Relaxed structures: R32 Ni3S2(10-11) on Fm-3m AcH2(110)

3 cells of Ni3S2(10-11) on 2 of AcH2(110), with [1-10-1] along [1-10]; the film is strained by +3.8% and −2.2% in the plane and −0.5% along its normal. The learned potential PET-MAD placed the film on the substrate, for up to three pairs of terminations. DFT then relaxed up to 6 Å on each side of the interface, with the rest of the substrate held and the rest of the film rigid, and the same atoms of each slab alone.

The interface (12 Ac, 24 H, 27 Ni and 18 S atoms), relaxed in r2SCAN+rVV10:
81
Lattice="4.1728 0 0 0 11.8026 0 0 0 35.84" pbc="T T F"
H 0.001 1.608 6.657
Ac 2.088 2.959 6.679
H 4.171 4.307 6.663
H 0.001 7.51 6.657
Ac 2.088 8.861 6.679
H 4.171 10.208 6.663
Ac 0 0.006 8.63
H 2.079 1.49 8.613
H 2.084 4.423 8.614
Ac 0 5.907 8.63
H 2.079 7.391 8.613
H 2.084 10.324 8.614
H 0 1.493 10.684
Ac 2.087 2.955 10.723
H 4.167 4.416 10.685
H 0 7.394 10.684
Ac 2.087 8.856 10.723
H 4.167 10.318 10.685
H 2.09 1.411 12.745
H 2.085 4.485 12.741
Ac 4.171 5.916 12.71
Ac 0.004 11.781 12.722
H 2.085 7.371 12.79
H 2.089 10.333 12.802
H 0.018 1.452 14.836
Ac 2.096 2.94 14.789
H 4.162 4.423 14.818
H 4.158 7.351 14.877
Ac 2.088 8.84 14.908
H 0.011 10.305 14.871
H 2.14 10.77 16.26
H 2.158 1.26 16.438
H 2.059 7.045 16.477
H 2.063 4.511 16.596
Ac 4.124 5.823 17.017
Ac 0.079 0.045 17.109
S 1.581 9.802 19.043
S 1.54 1.957 19.194
Ni 2.491 3.927 19.221
Ni 2.566 7.892 19.171
S 1.665 5.935 19.332
Ni 2.416 11.767 19.337
Ni 3.646 1.989 20.136
Ni 3.714 9.906 20.1
Ni 3.711 5.959 20.205
S 3.679 0.048 21.206
S 3.655 3.974 21.18
S 3.69 7.983 21.162
Ni 1.568 8.965 21.184
Ni 1.502 1.095 21.279
Ni 1.542 4.949 21.292
Ni 2.68 7.916 23.144
Ni 2.665 0.032 23.168
Ni 2.677 3.962 23.187
S 1.639 5.959 23.238
S 1.628 9.883 23.221
S 1.631 2.029 23.25
Ni 3.747 2.022 24.2
Ni 3.747 5.956 24.2
Ni 3.747 9.89 24.2
S 3.749 0.057 25.181
Ni 1.644 1.026 25.212
S 3.749 3.992 25.181
Ni 1.644 4.96 25.212
S 3.749 7.926 25.181
Ni 1.644 8.894 25.212
Ni 2.76 3.909 27.13
Ni 2.76 7.843 27.13
Ni 2.76 11.777 27.13
S 1.679 1.964 27.221
S 1.679 5.898 27.221
S 1.679 9.832 27.221
Ni 3.767 1.985 28.23
Ni 3.767 5.919 28.23
Ni 3.767 9.853 28.23
Ni 1.608 0.817 29.078
Ni 1.608 4.751 29.078
Ni 1.608 8.686 29.078
S 3.705 0.041 29.228
S 3.705 3.975 29.228
S 3.705 7.909 29.228

The slab of Fm-3m AcH2(110) alone (12 Ac and 24 H atoms), relaxed in r2SCAN+rVV10:
36
Lattice="4.1728 0 0 0 11.8026 0 0 0 24" pbc="T T F"
H 0.001 1.608 6.943
H 4.171 4.307 6.949
H 0.001 7.51 6.943
H 4.171 10.208 6.949
Ac 2.088 2.959 6.965
Ac 2.088 8.861 6.965
Ac 0 0.006 8.916
H 2.079 1.49 8.899
H 2.084 4.423 8.9
Ac 0 5.907 8.916
H 2.079 7.391 8.899
H 2.084 10.324 8.9
H 0 1.493 10.971
Ac 2.087 2.955 11.009
H 4.167 4.416 10.971
H 0 7.394 10.971
Ac 2.087 8.856 11.009
H 4.167 10.318 10.971
Ac 4.172 0.003 13.052
H 2.086 1.488 13.059
H 2.085 4.42 13.06
Ac 4.172 5.905 13.052
H 2.086 7.39 13.059
H 2.085 10.321 13.06
H 4.171 1.477 15.154
Ac 2.085 2.953 15.168
H 4.171 4.43 15.153
H 4.171 7.378 15.154
Ac 2.085 8.855 15.168
H 4.171 10.331 15.153
Ac 4.17 0.002 17.051
Ac 4.17 5.903 17.051
H 2.084 1.374 17.156
H 2.084 4.53 17.158
H 2.084 7.275 17.156
H 2.084 10.431 17.158

The strained slab of R32 Ni3S2(10-11) alone (27 Ni and 18 S atoms), relaxed in r2SCAN+rVV10:
45
Lattice="4.1728 0 0 0 11.8026 0 0 0 23.04" pbc="T T F"
S 1.62 1.929 6.486
S 1.62 5.863 6.486
S 1.62 9.797 6.487
Ni 2.495 3.889 6.627
Ni 2.495 7.823 6.627
Ni 2.494 11.757 6.626
Ni 3.714 1.979 7.475
Ni 3.714 5.913 7.475
Ni 3.713 9.847 7.475
S 3.702 0.039 8.49
S 3.702 3.973 8.49
S 3.702 7.907 8.49
Ni 1.568 1.062 8.558
Ni 1.568 4.996 8.558
Ni 1.567 8.93 8.558
Ni 2.69 -0.001 10.469
S 1.647 1.988 10.544
Ni 2.69 3.933 10.468
S 1.647 5.922 10.544
Ni 2.69 7.868 10.468
S 1.647 9.856 10.544
Ni 3.764 1.982 11.505
Ni 3.764 5.917 11.505
Ni 3.764 9.851 11.505
S 3.767 0.018 12.485
Ni 1.662 0.986 12.517
S 3.767 3.952 12.485
Ni 1.662 4.92 12.517
S 3.767 7.886 12.485
Ni 1.662 8.854 12.517
Ni 2.778 3.869 14.434
Ni 2.778 7.803 14.434
Ni 2.778 11.737 14.434
S 1.696 1.924 14.526
S 1.696 5.858 14.526
S 1.696 9.793 14.526
Ni 3.785 1.945 15.534
Ni 3.785 5.879 15.534
Ni 3.785 9.814 15.534
Ni 1.626 0.777 16.382
Ni 1.626 4.712 16.382
Ni 1.626 8.646 16.382
S 3.723 0.001 16.532
S 3.723 3.935 16.532
S 3.723 7.869 16.532
